Relaxed surfaces of PbCd15Si8Ge8P32 (P-4)

Miller indices refer to the conventional cell with roughly a = 11.5 Å, c = 10.6 Å. A slab's termination, or an adsorbate's site, needn't be the most stable one. Unless it was free, the lattice is the bulk crystal's, which may come from another functional.

A (110) slab (30 Cd, 16 Ge, 64 P, 2 Pb and 16 Si atoms), relaxed in r2SCAN with the first 57 atoms held:
128
Lattice="10.6099 0 0 0 16.3173 0 0 0 29.0499" pbc="T T F"
Si 0.02 0.002 11.374
Si 5.332 4.079 11.445
Cd 10.602 4.079 11.445
Cd 5.289 8.163 11.437
Cd 0.008 12.238 11.445
Si 5.278 12.238 11.445
Si 0.02 8.156 11.517
Cd 5.289 16.313 11.454
P 4.033 2.246 11.575
P 9.322 6.315 11.602
P 3.997 10.388 11.579
P 9.332 14.467 11.573
P 1.415 0.141 13.111
P 6.613 4.213 13.295
P 6.576 12.367 13.279
Cd 7.947 2.022 13.45
P 1.308 8.296 13.355
Ge 2.667 2.069 13.454
Cd 2.664 6.114 13.487
Ge 7.95 6.127 13.489
Ge 2.66 10.194 13.493
Cd 7.946 10.197 13.48
Cd 2.663 14.242 13.503
Ge 7.943 14.246 13.456
P 1.278 3.952 13.675
P 6.584 8.019 13.666
P 1.287 12.082 13.681
P 6.603 16.161 13.676
P 4.007 1.849 15.369
P 9.302 5.989 15.388
P 4.026 10.017 15.385
P 9.194 13.903 15.384
Pb 0 0 15.525
Si 5.305 0 15.525
Cd 5.321 4.071 15.52
Si 10.589 4.151 15.527
Cd 0 8.159 15.525
Si 5.305 8.159 15.525
Cd 5.321 12.247 15.529
Si 10.589 12.166 15.522
P 9.194 2.414 15.666
P 4.026 6.3 15.664
P 9.302 10.328 15.662
P 4.007 14.469 15.681
P 6.603 0.156 17.373
P 1.287 4.236 17.368
P 6.584 8.298 17.383
P 1.278 12.366 17.375
Cd 2.663 2.075 17.547
Ge 7.943 2.071 17.593
Ge 2.66 6.123 17.557
Cd 7.946 6.121 17.569
Cd 2.664 10.203 17.563
Ge 7.95 10.191 17.56
Ge 2.667 14.249 17.596
Cd 7.947 14.295 17.6
P 1.308 8.021 17.694
P 3.909 1.845 6.948
P 9.141 14.066 6.937
P 9.286 5.972 7.01
P 3.874 10.007 6.982
Pb 0.399 8.197 7.055
P 9.114 2.339 7.402
P 3.801 6.408 7.441
P 3.844 14.556 7.406
P 9.184 10.447 7.458
Cd 10.19 16.278 7.634
Cd 4.938 4.04 7.733
Cd 4.947 12.203 7.728
Si 10.154 12.419 7.85
Si 4.889 0.176 7.859
Si 10.202 4.252 7.866
Si 4.873 8.339 7.876
P 6.634 0.1 9.22
P 1.346 4.153 9.222
P 6.638 8.246 9.212
P 1.316 12.342 9.185
Cd 2.735 1.971 9.311
Cd 8.1 6.119 9.308
Cd 2.693 10.145 9.345
Cd 8.015 14.218 9.318
Ge 7.94 2.055 9.392
Ge 2.638 6.112 9.442
Ge 7.975 10.173 9.416
Ge 2.629 14.284 9.376
P 1.281 16.187 9.528
P 6.645 3.989 9.63
P 6.621 12.085 9.646
P 1.284 8.007 9.661
P 9.314 1.845 11.293
P 4.017 5.924 11.326
P 9.327 10.004 11.338
P 3.984 14.088 11.302
P 6.56 3.951 17.78
P 6.593 12.1 17.764
P 1.4 16.174 17.953
P 9.326 10.004 19.418
P 9.335 1.851 19.455
P 3.994 5.943 19.453
P 4.027 14.063 19.462
Si 5.287 4.098 19.646
Si 0.019 8.163 19.57
Si 5.323 12.222 19.64
Si 0.023 0.002 19.723
Cd 0.067 4.032 19.689
P 9.366 6.271 19.735
Cd 5.358 8.106 19.695
Cd 0.056 12.185 19.687
Cd 5.341 16.271 19.675
P 4.033 2.202 19.766
P 4.05 10.342 19.759
P 9.363 14.432 19.78
Ge 2.23 2.243 21.207
Ge 7.558 6.32 21.162
Ge 2.233 10.402 21.167
Ge 7.538 14.468 21.182
Cd 7.569 1.996 21.293
Cd 2.25 6.084 21.301
Cd 7.61 10.14 21.296
Cd 2.276 14.256 21.323
P 1.091 8.399 21.525
P 6.423 4.319 21.565
P 6.437 12.448 21.572
P 1.102 0.248 21.678
P 1.155 3.95 22.103
P 6.488 8.014 22.084
P 1.165 12.101 22.083
P 6.458 16.172 22.075

A (110) slab (30 Cd, 16 Ge, 64 P, 2 Pb and 16 Si atoms), relaxed in r2SCAN with the first 60 atoms held:
128
Lattice="10.6099 0 0 0 16.3173 0 0 0 29.2284" pbc="T T F"
Pb 0 0 11.446
Si 5.305 0 11.446
Cd 5.321 4.071 11.441
Si 10.589 4.151 11.448
Cd 0 8.159 11.446
Si 5.305 8.159 11.446
Si 10.589 12.166 11.443
Cd 5.321 12.247 11.45
P 9.194 2.414 11.587
P 4.026 6.3 11.585
P 9.302 10.328 11.583
P 4.007 14.469 11.602
P 6.603 0.156 13.294
P 1.287 4.236 13.289
P 6.584 8.298 13.304
P 1.278 12.366 13.296
Cd 2.663 2.075 13.468
Ge 7.943 2.071 13.514
Ge 2.66 6.123 13.478
Cd 7.946 6.121 13.49
Cd 2.664 10.203 13.484
Ge 7.95 10.191 13.481
Ge 2.667 14.249 13.516
Cd 7.947 14.295 13.521
P 1.308 8.021 13.615
P 6.576 3.95 13.691
P 6.613 12.105 13.675
P 1.415 16.176 13.86
P 9.332 1.85 15.397
P 3.997 5.929 15.392
P 9.322 10.002 15.369
P 4.033 14.072 15.396
Cd 5.289 0.004 15.516
Cd 0.008 4.079 15.525
Si 5.278 4.079 15.525
Si 0.02 8.161 15.453
Cd 5.289 8.154 15.534
Si 5.332 12.238 15.525
Cd 10.602 12.238 15.525
Si 0.02 16.315 15.596
P 3.997 2.23 15.658
P 9.332 6.309 15.652
P 4.033 10.404 15.654
P 9.322 14.474 15.681
P 1.415 8.3 17.19
P 1.308 0.137 17.435
P 6.576 4.209 17.358
P 6.613 12.371 17.375
Ge 7.943 6.088 17.536
Ge 2.667 10.227 17.533
Cd 7.947 10.181 17.529
Ge 2.66 2.036 17.572
Cd 7.946 2.038 17.56
Cd 2.663 6.083 17.582
Cd 2.664 14.273 17.566
Ge 7.95 14.285 17.568
P 6.584 16.178 17.746
P 1.287 3.923 17.761
P 6.603 8.003 17.756
P 1.278 12.11 17.754
P 9.133 1.867 6.917
P 3.864 5.947 6.934
P 9.199 9.995 6.948
P 3.88 14.073 6.939
P 3.84 2.356 7.379
P 9.118 6.404 7.41
P 3.777 10.47 7.389
P 9.114 14.533 7.357
Si 10.192 0.169 7.707
Cd 10.211 4.037 7.683
Cd 4.909 8.135 7.699
Cd 10.243 12.197 7.684
Cd 4.91 16.29 7.69
Si 4.873 4.296 7.839
Si 4.852 12.391 7.826
Si 10.184 8.33 7.859
P 1.423 0.062 8.853
P 6.615 4.189 9.195
P 1.329 8.239 9.206
P 6.599 12.315 9.182
Ge 2.627 2.043 9.334
Cd 8.007 1.981 9.257
Cd 2.724 6.052 9.316
Cd 8.018 10.147 9.296
Cd 2.732 14.187 9.325
Ge 7.913 14.257 9.333
Ge 7.926 6.132 9.389
Ge 2.634 10.186 9.396
P 1.273 3.945 9.616
P 6.593 8.038 9.618
P 1.291 12.087 9.63
P 6.603 16.178 9.62
P 3.979 1.839 11.274
P 9.285 5.983 11.306
P 4.008 10.013 11.304
P 9.192 13.938 11.292
P 9.344 5.924 19.422
P 3.974 9.98 19.444
P 4.011 1.855 19.451
P 9.325 14.114 19.455
Si 5.305 0.01 19.619
Si 5.3 8.147 19.609
Si 0.009 12.257 19.636
Cd 5.352 4.043 19.679
Si 0.06 4.082 19.661
P 9.263 10.437 19.738
Cd 5.332 12.171 19.666
Cd 0.07 16.283 19.726
P 9.37 2.208 19.755
P 4.026 6.269 19.755
Pb 0.305 8.175 19.783
P 4.053 14.426 19.757
Ge 7.549 2.257 21.16
Ge 7.476 10.439 21.169
Ge 2.246 14.425 21.187
Cd 2.27 1.945 21.331
Cd 7.581 6.1 21.279
Cd 7.555 14.237 21.289
P 6.417 0.25 21.549
Ge 2.453 6.234 21.464
P 6.396 8.406 21.548
Cd 2.468 10.029 21.547
P 1.147 4.28 21.621
P 1.166 12.384 21.555
P 6.479 3.961 22.067
P 6.409 12.129 22.098
P 1.176 16.115 22.122
P 1.735 7.865 22.719

A (101) slab (30 Cd, 16 Ge, 64 P, 2 Pb and 16 Si atoms), relaxed in r2SCAN with the first 61 atoms held:
128
Lattice="11.5381 0 0 0 15.6747 0 0 0 28.4007" pbc="T T F"
Si 2.933 0.836 11.181
Si 8.601 0.861 11.213
P 1.691 2.724 11.222
P 7.4 2.763 11.214
Ge 2.893 4.733 11.238
Ge 8.645 4.737 11.235
Cd 2.875 8.64 11.217
Cd 8.657 8.667 11.237
P 1.197 10.608 11.194
P 6.983 10.625 11.19
Cd 2.897 12.533 11.249
Cd 8.641 12.588 11.198
P 1.402 6.534 11.399
P 7.182 6.555 11.419
P 10.136 4.747 13.042
P 4.103 0.647 13.118
P 9.731 0.83 13.137
P 4.356 4.765 13.065
Cd 0.038 2.623 13.183
Cd 5.765 2.613 13.193
Si 0 6.508 13.164
Si 5.769 6.526 13.184
P 4.553 8.432 13.169
P 10.333 8.408 13.18
Ge 5.766 10.434 13.184
Ge 11.536 10.403 13.202
Pb 0 14.363 13.184
Cd 5.769 14.358 13.178
P 9.931 12.075 13.365
P 4.299 12.247 13.381
P 7.206 10.432 15.022
P 1.486 10.478 15.02
Ge 2.927 0.492 15.148
Ge 8.611 0.495 15.145
Cd 8.663 4.389 15.126
P 1.205 6.365 15.059
P 6.985 6.352 15.081
Cd 2.882 8.317 15.125
Cd 8.656 8.31 15.131
P 7.436 14.134 15.13
Cd 2.882 4.407 15.154
Si 2.937 12.218 15.184
Si 8.605 12.188 15.156
P 1.417 2.281 15.323
P 7.157 2.306 15.337
P 1.807 14.138 15.313
P 10.121 0.52 16.943
P 4.381 0.532 16.968
Ge 0.002 6.22 17.049
P 9.847 12.07 17.041
Si 0 2.279 17.088
Si 5.769 2.297 17.108
P 4.555 4.197 17.102
P 10.341 4.201 17.085
Ge 5.772 6.199 17.078
Cd 0 10.122 17.095
Cd 5.769 10.117 17.088
P 4.138 12.06 17.079
Cd 5.773 14.045 17.095
Cd 11.501 14.033 17.105
P 4.332 8.031 17.23
P 1.354 3.384 6.948
P 7.158 3.368 6.89
P 0.983 14.823 7.04
P 1.612 6.934 7.138
P 7.383 6.919 7.148
P 6.771 14.789 7.094
P 7.032 10.645 7.437
P 1.266 10.667 7.44
Cd 2.419 1.148 7.655
Cd 8.181 1.139 7.654
Cd 2.517 12.941 7.726
Cd 8.297 12.898 7.722
Si 2.45 4.988 7.803
Si 8.23 4.967 7.786
Ge 2.55 8.854 7.949
Ge 8.32 8.839 7.951
Cd 5.843 2.93 9.135
Ge 0.051 14.717 9.123
Cd 0.046 2.892 9.192
Cd 0.008 6.806 9.224
Cd 5.79 6.815 9.244
P 4.432 8.965 9.177
P 10.2 8.963 9.187
Ge 5.827 14.697 9.172
P 4.115 4.893 9.259
P 9.879 4.877 9.262
Si 5.761 10.816 9.282
Si 11.529 10.814 9.278
P 4.544 12.696 9.267
P 10.328 12.707 9.26
P 10.047 0.833 9.436
P 4.335 0.856 9.388
P 1.58 14.745 10.939
P 7.218 14.744 11.101
P 10.042 8.013 17.24
P 1.469 6.28 18.901
P 7.245 6.251 18.939
P 1.232 2.159 18.966
P 7.025 2.226 18.979
P 1.666 9.9 19.044
Ge 8.632 11.87 19.049
Cd 2.894 0.223 19.078
Cd 8.643 0.254 19.076
Cd 2.923 4.156 19.132
Si 2.965 8.006 19.082
Si 8.726 7.979 19.109
P 7.444 9.883 19.056
Ge 2.874 11.873 19.054
Cd 8.812 4.228 19.166
P 1.48 13.78 19.191
P 7.257 13.786 19.197
Si 5.422 13.841 20.355
Si 11.198 13.845 20.37
Ge 5.342 2.049 20.529
Ge 11.111 2.044 20.554
Cd 5.303 5.894 20.627
Cd 5.4 9.79 20.572
Cd 11.165 9.802 20.573
P 4.236 12.09 20.94
P 9.999 12.093 20.93
P 3.831 7.901 21.104
P 9.65 7.863 21.105
P 4.5 15.671 21.163
P 10.252 15.67 21.166
P 4.205 3.714 21.409
P 10.034 3.756 21.402
Pb 0.146 6.052 21.371

A (112) slab (45 Cd, 24 Ge, 96 P, 3 Pb and 24 Si atoms), relaxed in r2SCAN with the first 76 atoms held:
192
Lattice="16.3173 0 0 0 19.4634 0 0 0 27.5715" pbc="T T F"
P 12.367 1.702 11.445
Cd 4.079 9.208 11.385
Si 8.161 9.155 11.435
Cd 12.238 9.199 11.372
Si 16.315 9.275 11.357
P 0.137 11.518 11.434
Si 4.079 18.95 11.401
Cd 8.163 18.919 11.37
Si 12.238 18.921 11.356
Cd 16.313 18.934 11.36
P 4.213 1.736 11.467
P 8.3 11.371 11.657
P 2.414 5.13 12.339
P 10.328 5.186 12.431
P 6.31 14.938 12.429
Cd 2.022 2.592 12.501
Ge 6.127 2.627 12.482
Cd 10.197 2.618 12.483
Ge 14.246 2.596 12.494
P 13.903 4.894 12.492
Ge 10.227 12.341 12.519
Ge 2.036 12.37 12.492
Cd 6.083 12.38 12.489
Cd 14.273 12.367 12.499
P 14.459 14.935 12.454
P 5.989 4.956 12.58
P 1.859 14.701 12.606
P 10.007 14.677 12.599
P 12.109 18.091 13.444
P 8.021 8.316 13.516
P 16.176 8.579 13.473
P 3.946 18.097 13.483
Pb 0 5.784 13.602
Si 4.151 5.775 13.584
Cd 8.159 5.784 13.602
Si 12.166 5.77 13.586
Si 0 15.515 13.602
Cd 4.088 15.528 13.613
Si 8.159 15.515 13.602
Cd 12.229 15.52 13.618
P 4.236 8.031 13.677
P 12.366 8.031 13.665
P 0.139 17.771 13.661
P 8.315 17.773 13.683
P 6.315 1.793 14.661
P 14.467 1.774 14.685
Cd 2.075 8.93 14.732
Ge 6.123 8.937 14.724
Cd 10.203 8.944 14.724
Ge 14.249 8.974 14.709
P 2.23 11.494 14.657
P 10.404 11.511 14.689
Ge 2.032 18.664 14.71
Cd 6.137 18.695 14.686
Ge 10.23 18.688 14.686
Cd 14.279 18.669 14.702
P 1.843 1.531 14.832
P 10.009 1.56 14.824
P 5.929 11.271 14.802
P 14.072 11.294 14.83
P 3.952 4.929 15.682
P 12.082 4.94 15.686
P 8.003 14.673 15.698
P 16.178 14.654 15.688
Cd 4.079 2.359 15.819
Si 8.156 2.435 15.804
Cd 12.238 2.368 15.833
Cd 0.004 12.079 15.817
Si 4.079 12.081 15.804
Cd 8.154 12.094 15.808
Si 12.238 12.11 15.848
Si 0.002 2.315 15.882
P 8.296 4.678 15.881
P 4.209 14.326 15.892
P 12.371 14.359 15.914
P 0.141 4.531 16.105
P 9.02 1.984 7.505
P 6.777 2.286 7.544
P 0.002 17.507 7.549
P 2.4 12.257 7.627
P 14.516 2.313 7.75
P 10.465 12.211 7.794
P 1.645 1.814 7.976
P 14.046 12.049 8.04
P 5.856 11.769 8.105
Cd 0.104 13.254 8.23
Cd 14.581 19.358 8.243
Ge 5.189 9.599 8.545
Ge 1.41 19.064 8.532
Cd 1.694 10.091 8.567
Ge 15.204 10.21 8.585
Cd 6.104 0.285 8.736
Ge 10.609 0.815 8.704
Cd 10.285 9.954 8.697
P 11.991 5.436 8.791
P 3.869 5.415 8.878
P 7.986 15.302 8.873
P 16.211 15.769 8.919
P 0.116 5.07 9.007
P 4.252 14.935 8.999
Si 16.204 2.812 9.103
Cd 12.404 2.951 9.069
P 8.262 5.261 9.067
Si 4.012 12.721 9.119
Pb 8.146 12.702 9.135
P 12.375 14.998 9.057
Cd 3.553 2.951 9.247
Si 8.057 3.086 9.234
Si 12.2 12.765 9.202
Cd 14.215 5.986 9.935
Ge 1.995 5.943 10.073
Cd 6.018 5.956 10.144
P 10.396 18.469 10.117
Ge 10.227 5.868 10.166
P 6.365 8.547 10.216
P 14.468 8.68 10.205
Cd 2.132 15.583 10.227
Ge 6.119 15.63 10.192
Cd 10.161 15.709 10.161
Ge 14.22 15.8 10.25
P 10.004 8.249 10.431
P 1.834 8.322 10.392
P 5.907 18.009 10.434
P 14.05 18.109 10.391
P 2.277 18.162 10.394
P 8.015 2.041 11.239
P 3.925 11.804 11.229
P 16.171 2.049 11.263
P 12.109 11.787 11.26
P 6.227 8.054 16.827
P 14.375 8.06 16.802
P 2.175 17.774 16.803
Cd 6.128 5.479 16.941
Ge 10.202 5.613 16.914
Cd 2.046 15.197 16.909
Cd 10.182 15.259 16.935
Ge 14.291 15.337 16.911
Ge 6.074 15.358 16.879
P 10.484 17.832 16.858
Cd 14.228 5.494 16.954
Ge 2.092 5.6 16.951
P 1.745 7.905 17.112
P 9.935 7.923 17.119
P 14.141 17.67 17.058
P 5.969 17.673 17.172
P 8.073 1.489 17.848
P 3.872 11.255 17.908
P 16.209 1.579 18.01
Cd 4.029 8.717 18.044
Cd 12.192 8.788 18.043
P 12.083 11.342 17.977
Si 3.961 18.348 18.018
Cd 0.036 18.476 18.05
P 4.334 1.138 18.096
P 12.543 1.263 18.091
Si 7.976 8.669 18.076
Si 16.1 8.686 18.077
P 0.184 10.911 18.114
P 8.387 10.893 18.104
Si 12.268 18.483 18.072
Cd 2.219 2.268 18.735
Cd 10.332 2.288 18.652
Cd 6.18 11.887 18.65
Cd 14.387 12.093 18.731
P 6.389 14.401 19.042
P 10.607 4.828 19.149
Pb 8.887 18.245 19.077
P 2.465 4.821 19.18
P 14.613 14.627 19.171
P 6.203 4.17 19.279
P 14.34 4.257 19.321
P 2.027 13.936 19.27
Ge 6.264 1.739 19.424
P 10.099 14.002 19.385
Si 8.411 15.354 19.365
Ge 2.072 11.53 19.502
Ge 10.235 11.577 19.526
Ge 14.352 1.847 19.553
Si 4.587 5.578 19.589
Si 12.7 5.635 19.602
Si 0.431 15.355 19.576
Cd 0.105 5.714 19.842
Cd 8.252 5.671 19.819
Cd 4.126 15.357 19.77
Cd 12.167 15.57 19.77
P 3.235 17.654 20.125
P 11.62 17.96 20.111
P 5.069 7.633 20.187
P 13.204 7.69 20.187
P 7.286 7.95 20.171
P 15.424 7.984 20.174
P 1.011 17.389 20.191
